Relaxed structures from a DFT study of these cases:
- the reaction Sn* + F* + CH4(g) → Sn(CH3)* + HF(g) at a top Sn atom (originally bonded to 5 O and 1 F) on fluorinated rutile SnO2(110), with 9.3 F per nm²
- the reaction Sn(CH3)* + 3 F* → Sn vacancy + SnF3(CH3)(g) at a top Sn atom (originally bonded to 5 O and 1 F) on fluorinated rutile SnO2(110), with 9.3 F per nm²
- the reaction Sn* + 4 F* → Sn vacancy + SnF4(g) at a top Sn atom (originally bonded to 5 O and 1 F) on fluorinated rutile SnO2(110), with 9.3 F per nm²
- the reaction Sn* + 4 F* + CH4(g) → Sn vacancy + SnF3(CH3)(g) + HF(g) at a top Sn atom (originally bonded to 5 O and 1 F) on fluorinated rutile SnO2(110), with 9.3 F per nm²
- the reaction Sn* + F* + Al(CH3)3(g) → Sn(CH3)* + AlF(CH3)2(g) at a top Sn atom (originally bonded to 5 O and 1 F) on fluorinated rutile SnO2(110), with 9.3 F per nm²
- the reaction Sn* + 4 F* + Al(CH3)3(g) → Sn vacancy + SnF3(CH3)(g) + AlF(CH3)2(g) at a top Sn atom (originally bonded to 5 O and 1 F) on fluorinated rutile SnO2(110), with 9.3 F per nm²
- a top Sn atom (originally bonded to 5 O and 1 F) carrying 1 CH3 (the surface has 1 F fewer) on fluorinated rutile SnO2(110), with 9.3 F per nm²

They can include metastable forms and reference structures, such as a clean host or a free molecule. Learned potentials proposed many of the starting structures, and made any amorphous part.

A slab (CF23H3O84Sn48), relaxed in r2SCAN+rVV10 with the first 78 atoms held:
159
Lattice="11.7086 0 0 4.0184 10.9974 0 0 0 35" pbc="T T F"
F 2.622 1.834 6.001
F 5.241 3.667 6.001
F 7.865 5.499 6.001
F 10.487 7.33 6.001
F 13.108 9.16 6
F 4.019 10.996 6
F 7.162 0.92 6.77
F 9.783 2.751 6.77
F 12.404 4.586 6.769
F 3.317 6.419 6.77
F 5.939 8.251 6.77
F 8.559 10.085 6.769
Sn 11.705 0.003 7.896
Sn 2.618 1.837 7.897
Sn 5.239 3.67 7.898
Sn 7.86 5.502 7.898
Sn 10.481 7.336 7.897
Sn 13.102 9.168 7.897
O 9.626 0.187 8.003
O 4.697 1.655 8.011
O 12.247 2.02 8.004
O 7.318 3.487 8.01
O 3.159 3.853 8.006
O 9.939 5.321 8.011
O 5.781 5.686 8.006
O 12.56 7.154 8.012
O 8.402 7.519 8.005
O 3.473 8.987 8.01
O 11.023 9.352 8.005
O 6.094 10.82 8.011
Sn 5.851 0.004 8.1
Sn 8.472 1.837 8.101
Sn 11.093 3.67 8.098
Sn 13.714 5.503 8.1
Sn 4.627 7.336 8.1
Sn 7.248 9.169 8.099
O 7.161 0.921 9.353
O 9.782 2.755 9.352
O 12.402 4.587 9.352
O 3.316 6.42 9.352
O 5.937 8.254 9.352
O 8.558 10.087 9.352
O 11.704 0.006 9.982
O 2.617 1.838 9.983
O 5.239 3.671 9.983
O 7.86 5.503 9.983
O 10.481 7.336 9.983
O 13.102 9.17 9.983
Sn 1.308 0.92 11.277
Sn 3.929 2.753 11.277
Sn 6.55 4.586 11.278
Sn 9.171 6.419 11.278
Sn 11.792 8.252 11.277
Sn 14.413 10.085 11.277
O 9.217 0.772 11.363
Sn 7.162 0.921 11.416
O 5.106 1.071 11.364
O 11.839 2.604 11.364
Sn 9.783 2.753 11.415
O 7.727 2.903 11.363
O 2.751 4.437 11.364
Sn 12.404 4.586 11.414
O 10.348 4.736 11.364
O 5.373 6.27 11.362
Sn 3.317 6.42 11.415
O 12.969 6.569 11.362
O 7.994 8.103 11.363
Sn 5.938 8.252 11.415
O 3.882 8.402 11.363
O 10.614 9.936 11.362
Sn 8.559 10.085 11.415
O 6.503 10.235 11.362
O 11.706 0.004 12.594
O 2.618 1.837 12.595
O 5.239 3.671 12.595
O 7.86 5.504 12.595
O 10.482 7.336 12.595
O 13.102 9.169 12.594
O 7.162 0.92 13.468
O 9.772 2.746 13.456
O 12.406 4.588 13.451
O 3.317 6.419 13.454
O 5.936 8.251 13.451
O 8.57 10.092 13.456
Sn 11.706 0.005 14.628
Sn 2.617 1.836 14.628
Sn 5.239 3.67 14.631
Sn 7.862 5.503 14.629
Sn 10.481 7.335 14.629
Sn 13.103 9.168 14.63
O 9.651 0.152 14.695
O 4.673 1.689 14.695
O 12.27 1.987 14.677
O 7.294 3.522 14.694
O 3.183 3.819 14.685
O 9.916 5.353 14.676
O 5.805 5.653 14.684
O 12.537 7.185 14.682
O 8.426 7.486 14.678
O 3.451 9.019 14.682
O 11.048 9.317 14.695
O 6.072 10.852 14.675
Sn 5.86 0.01 14.8
Sn 8.464 1.831 14.799
Sn 11.091 3.669 14.757
Sn 13.714 5.502 14.771
Sn 4.628 7.336 14.771
Sn 7.251 9.17 14.757
O 7.161 0.922 16.12
O 9.791 2.761 16.059
O 12.401 4.585 16.063
O 3.317 6.419 16.067
O 5.94 8.256 16.063
O 8.549 10.081 16.059
O 2.601 1.842 16.689
O 5.233 3.68 16.692
O 7.862 5.521 16.69
O 10.483 7.314 16.689
O 13.112 9.155 16.691
O 4.035 10.993 16.689
Sn 1.307 0.921 17.949
Sn 3.922 2.752 17.93
Sn 6.554 4.592 17.932
Sn 9.171 6.419 17.949
Sn 11.79 8.245 17.93
Sn 14.42 10.085 17.93
O 9.278 0.744 18.029
O 5.048 1.097 18.036
O 11.862 2.572 18.05
O 7.722 2.967 18.038
O 2.774 4.404 18.045
O 5.395 6.238 18.046
O 12.949 6.601 18.049
O 3.859 8.433 18.05
O 10.621 9.87 18.027
Sn 9.788 2.757 18.134
Sn 12.405 4.586 18.148
O 10.327 4.769 18.053
O 8.016 8.07 18.051
Sn 5.938 8.252 18.148
Sn 8.555 10.082 18.134
O 6.48 10.267 18.054
Sn 3.318 6.418 18.15
Sn 7.163 0.918 18.268
F 2.609 1.846 19.279
F 5.249 3.656 19.271
F 7.856 5.516 19.279
F 10.487 7.325 19.279
F 13.087 9.19 19.27
F 4.023 10.994 19.279
F 9.756 2.729 20.045
F 12.399 4.581 20.049
F 5.945 8.255 20.049
F 8.598 10.101 20.045
F 3.32 6.415 20.051
C 7.157 0.924 20.402
H 8.181 1.065 20.738
H 6.536 1.759 20.721
H 10.745 10.982 20.737
